Relaxed structures: amorphous Ge40Ga16Te44

A learned potential made each cell by melting and quenching, and DFT then relaxed it at 0 K.

A cell of the glass, with its volume free (16 Ga, 40 Ge and 44 Te atoms), relaxed in r2SCAN+rVV10:
100
Lattice="14.3299 0 0 0 14.3299 0 0 0 14.3299" pbc="T T T"
Te 1.078 1.034 0.12
Ge 9.057 1.607 0.33
Ge 13.738 10.556 0.524
Te 5.55 3.551 0.67
Te 2.477 7.611 0.656
Ge 8.208 3.963 0.9
Ge 5.557 6.284 0.95
Ge 14.22 8.032 0.95
Ge 12.847 3.176 1.064
Ge 2.606 13.089 1.212
Ge 7.186 14.013 1.255
Ge 12.691 12.694 1.567
Te 10.831 9.056 1.894
Ge 10.316 11.677 1.956
Te 11.156 4.984 2.115
Ga 8.406 8.059 2.13
Te 6.627 10.042 2.436
Ge 0.202 2.024 2.567
Te 2.284 3.871 2.609
Te 1.866 10.75 2.93
Ge 8.123 12.238 3.148
Te 4.26 0.127 3.429
Te 11.162 0.901 3.38
Ge 8.395 4.206 3.382
Ga 14.097 12.213 3.594
Ge 6.729 1.127 3.685
Te 14.175 7.606 3.693
Te 4.067 7.624 4.021
Ga 1.938 6 4.133
Ge 11.845 6.385 4.31
Te 8.227 6.703 4.377
Te 6.015 3.612 4.533
Ge 3.502 2.408 4.612
Ge 10.453 8.54 4.674
Ge 10.035 2.924 4.753
Te 0.882 14.167 5.005
Ga 2.852 9.789 5.19
Te 12.452 11.102 5.332
Ge 12.836 0.81 5.446
Ge 7.806 12.078 5.669
Te 13.773 3.232 5.794
Te 5.386 10.833 5.913
Ge 11.513 4.519 5.989
Ge 4.857 6.22 6.195
Te 7.201 0.239 6.294
Ga 9.41 1.633 6.733
Te 2.16 5.667 6.785
Ge 1.18 8.859 6.791
Ge 14.324 11.024 7.171
Ge 11.409 0.283 7.37
Ge 2.349 2.993 7.36
Te 8.893 8.729 7.452
Te 3.761 14.316 7.524
Ga 8.758 11.31 7.835
Te 4.973 3.496 7.988
Te 13.183 7.022 7.955
Ga 1.302 13.082 8.078
Ga 4.923 11.995 8.21
Ge 10.69 5.147 8.381
Te 5.104 7.938 8.425
Ge 10.845 12.484 8.506
Te 8.573 3.288 8.55
Ga 11.112 8.469 8.755
Ge 2.612 8.861 8.826
Te 12.657 10.66 9.22
Ge 5.205 1.254 9.445
Ge 12.26 1.309 9.435
Ga 4.879 5.579 9.622
Ge 7.823 0.656 9.669
Te 7.043 11.993 9.737
Ga 1.657 3.062 9.837
Te 2.885 11.335 9.764
Te 0.388 0.519 10.033
Ge 12.001 3.713 10.031
Ge 13.943 6.924 10.524
Te 10.788 13.853 10.848
Ge 14.165 4.472 10.918
Te 10.084 7.621 10.992
Ge 1.816 7.969 10.973
Te 6.938 5.219 11.22
Te 3.639 1.856 11.521
Te 3.09 5.743 11.514
Ge 13.271 12.731 11.741
Te 10.576 3.734 12.201
Ge 12.352 7.898 12.166
Te 5.348 9.328 12.324
Te 7.519 1.061 12.43
Ga 5.87 3.102 12.415
Ga 5.273 6.663 12.871
Te 11.957 10.46 12.877
Ga 2.692 9.222 12.958
Te 1.438 11.534 13.385
Te 0.045 4.594 13.581
Ge 11.418 1.839 13.849
Ga 13.036 14.191 13.813
Te 8.843 12.173 14.016
Te 4.922 13.015 14.005
Ge 12.495 6.493 14.238
Te 8.217 6.583 14.319
Ga 6.419 10.889 14.255

A cell of the glass, with its volume free (16 Ga, 40 Ge and 44 Te atoms), relaxed in r2SCAN+rVV10:
100
Lattice="14.2845 0 0 0 14.2845 0 0 0 14.2845" pbc="T T T"
Ga 4.794 6.281 0.026
Ge 8.159 10.16 0.054
Ga 4 2.115 0.256
Ge 0.039 0.452 0.426
Ga 8.039 0.744 0.745
Ge 7.7 3.2 0.739
Te 5.674 8.753 0.721
Ge 0.53 5.397 0.779
Ge 4.343 11.63 0.981
Te 1.807 10.406 1.333
Te 9.872 8.394 1.49
Ge 11.453 3.119 1.573
Te 5.353 4.113 1.588
Ge 7.697 6.856 1.562
Te 4.282 0.067 1.917
Ge 11.933 13.39 1.879
Te 13.478 7.615 2.1
Ga 1.612 0.123 2.326
Ge 9.422 13.793 2.363
Te 9.316 4.201 2.634
Te 7.698 11.824 3.048
Ge 0.758 4.726 3.149
Te 2.977 6.29 3.179
Ga 1.456 8.499 3.16
Te 12.701 1.929 3.536
Ge 1.086 2.314 3.482
Ga 9.683 10.122 3.488
Ge 7.041 7.476 3.935
Te 11.871 11.489 4.012
Ge 12.952 5.793 4.082
Te 0.864 12.76 4.201
Te 5.078 9.24 4.255
Te 9.453 0.906 4.583
Ge 6.818 0.457 5.241
Te 4.018 2.735 5.184
Te 6.516 5.5 5.53
Te 8.964 8.57 5.508
Ga 3.901 5.431 5.594
Te 0.819 9.293 5.552
Ga 10.828 13.258 5.726
Ge 7.313 12.326 5.782
Ge 1.519 2.171 5.944
Ge 0.009 6.806 6.044
Ge 6.723 9.921 6.177
Te 4.266 13.192 6.308
Ga 1.635 14.014 6.346
Ge 12.667 3.071 6.644
Te 12.64 0.337 7.136
Te 10.104 4.177 7.081
Ge 1.995 5.83 7.144
Ge 3.504 9.41 7.196
Te 11.772 9.51 7.434
Te 9.352 12.008 7.565
Te 7.447 1.422 7.657
Ge 4.573 1.573 7.78
Ge 1.972 3.498 8.063
Ge 12.973 7.31 8.099
Te 5.981 8.767 8.426
Ge 3.481 11.692 8.392
Ge 1.175 12.729 8.441
Ga 13.807 10.867 8.53
Te 5.256 4.349 8.706
Ga 7.908 4.745 8.828
Ge 11.096 5.84 8.861
Te 2.589 7.628 9.088
Te 13.798 3.559 9.174
Te 8.921 7.147 9.294
Ge 8.652 13.92 9.371
Ge 11.311 0.235 9.481
Ge 0.129 8.673 9.608
Te 5.713 12.358 9.851
Te 2.833 1.228 10.319
Te 11.99 12.003 10.265
Ge 13.304 1.322 10.552
Ge 0.825 13.899 10.629
Te 8.796 3.073 10.797
Ge 11.083 4.395 10.955
Ge 6.006 9.855 11.043
Ga 4.742 4.171 11.267
Te 2.304 5.116 11.467
Te 3.039 10.211 11.556
Ga 4.431 13.929 11.634
Te 8.879 9.98 11.699
Te 6.33 6.14 12.137
Te 13.581 8.762 12.222
Ge 9.555 12.578 12.258
Ge 12.363 2.737 12.353
Te 5.708 1.953 12.466
Ga 13.321 11.467 12.597
Ga 8.264 4.521 13.015
Ge 0.873 13.086 13.034
Te 10.641 5.974 13.099
Ge 3.242 12.357 13.121
Ga 1.771 8.827 13.406
Te 7.147 13.062 13.53
Ge 2.386 6.452 13.697
Te 1.501 2.566 13.875
Te 10.712 1.308 13.96
Ge 12.685 4.454 14.158
Te 11.186 11.498 14.277

A cell of the glass, with its volume free (16 Ga, 40 Ge and 44 Te atoms), relaxed in r2SCAN+rVV10:
100
Lattice="14.3134 0 0 0 14.3134 0 0 0 14.3134" pbc="T T T"
Te 8.36 8.557 0.039
Te 0.727 5.064 0.242
Ge 5.75 8.745 0.22
Te 6.252 0.61 0.41
Te 12.666 1.749 0.424
Te 6.566 4.409 0.447
Ga 13.439 9.783 0.61
Ge 7.894 12.952 0.998
Te 10.823 5.398 1.073
Te 13.008 12.364 1.118
Ge 3.171 11.64 1.66
Te 3.549 3.065 1.754
Ge 7.633 2.292 1.884
Ge 1.55 7.306 2
Ga 1.081 13.469 2.15
Te 9.831 14.115 2.381
Ge 10.143 2.713 2.498
Ge 1.162 3.682 2.497
Ga 9.473 7.614 2.635
Ge 5.764 9.061 2.624
Te 13.568 8.34 2.746
Ge 6.805 11.388 2.696
Ge 0.138 1.515 3.238
Te 4.953 13.21 3.468
Te 3.373 9.468 3.616
Te 10.529 10.08 3.559
Ge 1.552 5.671 3.982
Ge 6.656 2.332 4.181
Ga 4.274 3.049 4.245
Te 7.067 7.448 4.234
Te 0.696 11.73 4.503
Ge 8.344 11.117 4.567
Te 12.617 2.926 4.716
Te 8.788 3.938 4.8
Ga 9.13 13.359 4.824
Te 2.06 1.647 5.279
Te 3.805 5.43 5.252
Te 11.897 6.655 5.539
Ge 7.5 0.58 5.7
Te 11.58 13.147 5.728
Ga 11.695 9.357 5.863
Ge 7.031 9.549 5.899
Ge 0.227 6.292 5.978
Ge 4.593 10.094 5.975
Ge 4.268 12.585 5.993
Ge 1.939 13.43 6.101
Ge 13.885 10.309 6.447
Ge 11.549 1.301 6.462
Ge 9.184 2.059 6.721
Ge 0.962 8.349 7.094
Ge 5.825 14.063 7.263
Te 8.376 6.433 7.713
Ga 3.296 8.838 7.695
Te 1.283 4.432 7.868
Ge 10.982 5.688 7.944
Te 4.851 2.088 8.005
Ga 8.148 9.014 8.047
Ge 10.452 9.757 7.952
Ge 0.44 13.874 8.079
Ge 13.122 1.444 8.32
Ge 13.592 11.743 8.482
Te 4.668 6.703 8.936
Ga 6.754 12.658 9.046
Te 8.655 3.059 9.058
Te 2.948 10.998 9.098
Te 9.347 13.494 9.086
Ge 14.267 8.409 9.37
Ge 11.263 11.603 9.375
Ga 13.922 3.389 9.542
Te 11.593 7.89 9.482
Ga 2.62 5.394 9.924
Te 6.799 10.215 9.985
Te 2.063 14.183 10.12
Ge 0.549 10.649 10.318
Te 12.174 0.508 10.606
Ga 5.354 2.09 10.572
Ga 10.615 2.598 10.726
Ge 0.988 2.045 11.127
Te 12.215 4.641 11.206
Ge 6.085 7.577 11.159
Te 5.852 13.886 11.299
Te 8.243 5.629 11.4
Te 0.955 6.874 11.362
Ga 8.497 14.014 11.585
Te 3.256 3.448 11.727
Ge 2.898 8.807 11.885
Ge 11.644 11.53 11.914
Ge 7.035 3.382 12.231
Ge 1.683 11.898 12.397
Te 9.209 1.945 12.883
Te 11.955 9.09 12.912
Ge 13.678 12.661 12.914
Ge 0.08 0.738 13.064
Te 9.155 11.978 13.062
Te 4.359 6.863 13.287
Te 5.084 11.181 13.839
Ga 12.632 4.201 13.856
Ga 8.626 5.928 14.015
Te 2.427 14.187 14.133
Te 1.69 9.726 14.196

A cell of the glass, with its volume free (16 Ga, 40 Ge and 44 Te atoms), relaxed in r2SCAN+rVV10:
100
Lattice="14.2729 0 0 0 14.2729 0 0 0 14.2729" pbc="T T T"
Ge 6.61 5.018 0.022
Te 12.185 3.873 0.09
Ge 4.911 1.018 0.504
Ge 1.433 2.68 0.476
Te 8.462 8.853 0.457
Ge 1.16 11.008 0.453
Ga 3.506 7.988 0.717
Ge 3.133 4.338 1.014
Ge 2.542 0.629 1.139
Te 8.747 4.448 1.349
Ga 9.865 6.785 1.298
Te 5.716 6.938 1.543
Ge 11.359 0.316 1.835
Te 12.379 12.215 1.803
Ge 13.852 3.189 1.938
Te 8.903 0.733 2.523
Ge 0.11 9.703 2.465
Te 14.076 5.682 2.674
Te 5.996 1.968 2.78
Te 2.369 8.408 3.09
Ge 12.812 1.537 3.452
Ge 3.502 4.8 3.489
Te 9.078 10.904 3.543
Ge 2.483 0.538 3.592
Te 10.809 7.574 3.639
Te 4.199 12.791 4.059
Ge 3.904 2.46 4.351
Ga 11.741 11.485 4.406
Ga 12.149 5.506 4.463
Ga 8.818 13.353 4.488
Te 0.297 11.525 4.594
Ge 1.588 5.971 4.68
Te 11.159 3.058 4.902
Ga 5.232 6.016 4.862
Te 5.475 8.853 4.919
Ge 0.392 0.705 4.998
Te 7.75 5.092 5.051
Ga 8.026 9.472 5.569
Ge 3.134 10.369 5.63
Te 0.951 3.254 5.681
Ga 9.166 7.306 5.842
Te 11.17 13.691 5.863
Ge 7.254 13.522 6.353
Ge 4.762 13.701 6.502
Te 11.713 9.795 6.724
Ga 4.384 1.958 6.806
Te 12.963 6.096 6.914
Ga 12.908 3.441 6.956
Ge 1.714 13.873 6.99
Ga 14.231 10.542 7.061
Te 4.03 5.487 7.195
Te 1.572 8.572 7.563
Te 7.887 11.253 7.647
Te 8.443 1.174 7.697
Ge 7.362 4.847 7.67
Ga 10.428 11.892 7.675
Ge 10.511 6.884 7.943
Ge 4.824 7.987 7.896
Te 4.276 11.486 7.99
Ge 6.292 2.673 8.207
Te 2.181 1.904 8.453
Te 9.925 4.289 8.492
Te 7.377 7.274 8.649
Te 0.152 12.553 8.786
Te 12.788 1.813 8.991
Te 0.769 5.419 9.833
Ga 2.453 11.708 10.04
Te 12.203 8.418 10.093
Ge 1.892 9.221 10.177
Te 10.889 12.719 10.171
Te 6.376 14.256 10.632
Ge 6.657 2.781 10.652
Te 4.071 7.772 10.668
Ge 13.306 3.653 10.873
Ge 2.634 1.488 11.09
Ga 10.829 4.453 11.076
Te 7.277 10.102 11.245
Ge 2.945 5.427 11.316
Ga 8.926 14.146 11.287
Ge 4.316 3.292 11.509
Ge 10.74 6.955 11.742
Ge 0.132 8.139 11.682
Te 7.042 5.729 11.828
Ge 3.027 13.407 11.876
Ge 9.905 10.871 11.971
Te 9.654 2.22 12.296
Ge 0.633 2.349 12.339
Ge 8.424 7.912 12.313
Te 13.616 0.042 12.624
Te 13.782 10.612 12.669
Ge 5.325 13.449 12.959
Te 9.042 12.831 13.64
Te 3.492 10.208 13.681
Ge 6.638 11.358 13.744
Te 1.939 6.181 13.765
Ga 11.61 1.39 13.919
Ge 4.871 3.315 13.9
Ge 1.523 13.3 13.882
Te 12.008 7.352 14.051
Ge 11.341 10.082 14.122

A cell of the glass, with its volume free (16 Ga, 40 Ge and 44 Te atoms), relaxed in r2SCAN+rVV10:
100
Lattice="14.2806 0 0 0 14.2806 0 0 0 14.2806" pbc="T T T"
Ge 4.8 9.649 0.12
Ge 11.695 6.395 0.201
Ge 2.797 1.976 0.347
Ge 13.903 4.881 0.293
Ge 5.275 7.23 0.298
Ge 9.168 6.681 0.569
Te 9.225 9.342 0.82
Te 1.361 6.84 0.976
Te 12.676 8.701 1.089
Ge 4.464 3.73 1.231
Ge 7.034 3.648 1.317
Ge 0.506 2.392 1.458
Ga 14.162 12.462 1.709
Te 11.602 12.04 2.134
Ga 6.163 14.243 2.202
Te 11.181 2.508 2.427
Te 1.38 10.392 2.424
Ge 8.026 5.621 2.477
Ge 5.188 10.58 2.471
Ge 5.843 6.7 2.644
Te 7.378 12.045 2.644
Ga 11.96 0.103 3.312
Te 3.771 0.016 3.419
Te 0.306 0.253 3.428
Te 6.954 2.124 3.491
Ga 13.958 8.466 3.45
Te 4.178 4.938 3.591
Ga 3.366 11.687 3.635
Ge 5.828 8.728 3.96
Te 0.721 4.255 4.077
Ga 12.493 3.739 4.375
Te 8.354 9.069 4.494
Ge 8.938 4.696 4.597
Ge 9.386 2.191 4.712
Te 11.95 9.849 4.719
Te 11.259 6.055 4.78
Ge 0.496 6.662 5.084
Te 10.865 13.398 5.562
Ge 13.347 11.982 5.744
Ga 4.892 0.127 5.85
Ga 4.333 8.733 5.901
Ge 7.361 13.855 5.858
Te 2.865 10.97 6.143
Te 7.141 5.428 6.32
Ge 2.598 7.059 6.347
Ga 7.895 7.867 6.706
Te 12.695 2.394 6.754
Te 4.626 2.682 6.767
Ge 13.06 6.394 6.912
Ge 12.123 8.709 7.15
Te 7.089 11.708 7.244
Ga 10.613 0.928 7.524
Te 8.114 1.611 7.477
Ge 3.662 5.168 7.599
Ge 9.747 11.206 7.633
Ge 4.001 12.833 7.758
Te 1.471 14.002 8.032
Te 5.755 8.615 8.105
Te 12.979 10.942 8.284
Ga 2.906 1.836 8.519
Ge 12.44 4.414 8.49
Te 9.799 8.577 8.463
Te 9.865 4.702 8.631
Te 1.541 4.039 8.702
Te 1.532 7.817 8.738
Ge 5.468 6.109 9.216
Ge 1.403 10.607 9.649
Te 11.515 0.068 9.841
Ge 9.895 12.208 9.953
Te 4.248 11.211 10.402
Ge 3.563 7.085 10.555
Te 4.411 1.341 10.684
Te 7.577 13.224 10.685
Ge 0.559 13.376 10.683
Ge 13.27 3.514 10.788
Ga 9.705 4.979 11.203
Ge 0.493 1.562 11.403
Ga 2.98 13.41 11.393
Te 7.514 8.838 11.462
Ge 9.516 1.184 11.601
Te 7.159 4.503 11.825
Te 11.4 11.172 11.833
Ge 2.75 5.114 11.938
Te 11.247 7.087 11.879
Te 0.144 5.627 11.969
Ge 3.421 9.284 12.148
Te 0.841 9.694 12.127
Ge 2.635 2.618 12.181
Te 11.203 3.272 12.527
Ga 9.874 9.245 12.506
Ga 7.268 6.751 13.209
Ge 7.866 12.747 13.274
Ge 0.386 12.791 13.567
Te 13.598 0.967 13.724
Ge 8.117 2.432 13.662
Ga 7.062 10.352 13.718
Te 6.157 0.491 13.87
Te 10.055 14.091 13.895
Te 2.97 13.48 14.131
Ge 3.45 5.641 14.237

A cell of the glass, with its volume free (16 Ga, 40 Ge and 44 Te atoms), relaxed in r2SCAN+rVV10:
100
Lattice="14.3406 0 0 0 14.3406 0 0 0 14.3406" pbc="T T T"
Ge 13.904 4.136 0.025
Ge 8.509 0.339 0.232
Ga 1.626 10.969 0.367
Ge 3.57 5.025 0.505
Ge 9.741 5.589 0.548
Ge 2.051 6.99 0.6
Ge 6.886 2.123 0.694
Te 10.208 8.184 0.674
Te 4.77 0.641 0.94
Te 1.907 3.1 1.148
Ga 12.794 8.306 1.167
Te 11.172 12.016 1.235
Ge 14.138 6.298 1.261
Te 6.409 7.31 1.322
Te 0.976 13.283 1.357
Te 3.248 9.237 1.521
Te 7.554 11.64 2.071
Ge 9.358 13.604 2.33
Ga 5.177 5.194 2.367
Ge 6.927 3.52 2.731
Ga 13.331 12.245 2.687
Ge 9.239 4.518 2.864
Ge 8.513 8.515 3.168
Te 13.153 9.643 3.418
Ga 4.221 0.751 3.492
Te 11.083 2.696 3.494
Ga 1.738 4.075 3.609
Te 13.901 5.552 3.773
Te 3.601 12.59 3.864
Ga 5.955 11.757 4.213
Te 13.022 14.18 4.439
Ga 10.292 0.237 4.507
Te 3.721 5.611 4.546
Te 9.715 6.457 4.5
Te 6.243 1.944 4.781
Ge 0.665 8.125 4.806
Te 2.119 1.815 4.904
Te 6.04 9.21 5.032
Te 10.118 10.133 5.019
Te 1.278 10.958 5.926
Ga 4.1 3.302 6.104
Ge 11.31 3.933 6.067
Te 7.165 12.964 6.257
Ge 7.922 10.472 6.365
Ga 13.876 12.892 6.587
Te 13.163 7.648 6.918
Ge 9.912 0.761 6.952
Te 8.878 3.172 6.951
Te 11.595 11.617 7.381
Te 12.36 1.708 7.495
Te 6.66 6.093 7.524
Ga 13.845 10.064 7.622
Te 0.784 4.118 7.702
Te 2.857 7.979 7.829
Te 3.187 13.757 7.865
Ge 4.631 11.399 8.13
Ge 3.342 3.976 8.507
Ga 0.727 6.568 8.463
Ge 10.508 8.765 8.521
Ge 0.704 13.432 8.817
Ga 4.476 6.135 8.892
Te 7.859 9.675 8.884
Te 6.033 2.124 9.123
Te 10.434 6.074 9.168
Ge 9.396 14.127 9.229
Ge 3.044 9.986 9.644
Ga 7.935 5.355 9.674
Ge 11.549 3.107 9.764
Te 0.519 10.907 9.921
Te 11.788 13.143 9.894
Ga 4.502 0.248 10.009
Ga 8.197 12.093 10.036
Te 5.628 12.282 10.57
Ge 9.718 1.692 10.789
Ge 7.72 3.15 10.884
Te 11.637 9.27 10.889
Ge 2.785 3.473 11.002
Te 14.264 6.492 11.05
Ge 0.424 0.212 11.062
Ge 13.433 2.303 11.214
Ge 4.685 6.649 11.265
Te 7.283 7.285 11.638
Ge 10.276 7.115 11.686
Ge 3.584 8.795 11.815
Te 2.854 1.029 11.946
Ge 0.601 4.111 12.03
Te 8.722 11.226 12.526
Ge 4.356 4.585 12.554
Ge 1.463 7.937 12.724
Te 2.94 11.973 12.729
Ge 11.178 12.414 12.66
Ge 10.24 0.404 12.85
Te 11.209 4.727 12.91
Ge 6.559 3.613 13.05
Ge 13.827 13.184 13.145
Te 13.936 9.739 13.534
Ge 4.807 10.18 13.574
Te 12.633 1.306 13.674
Ge 7.539 5.77 13.816
Ge 6.841 12.789 13.962
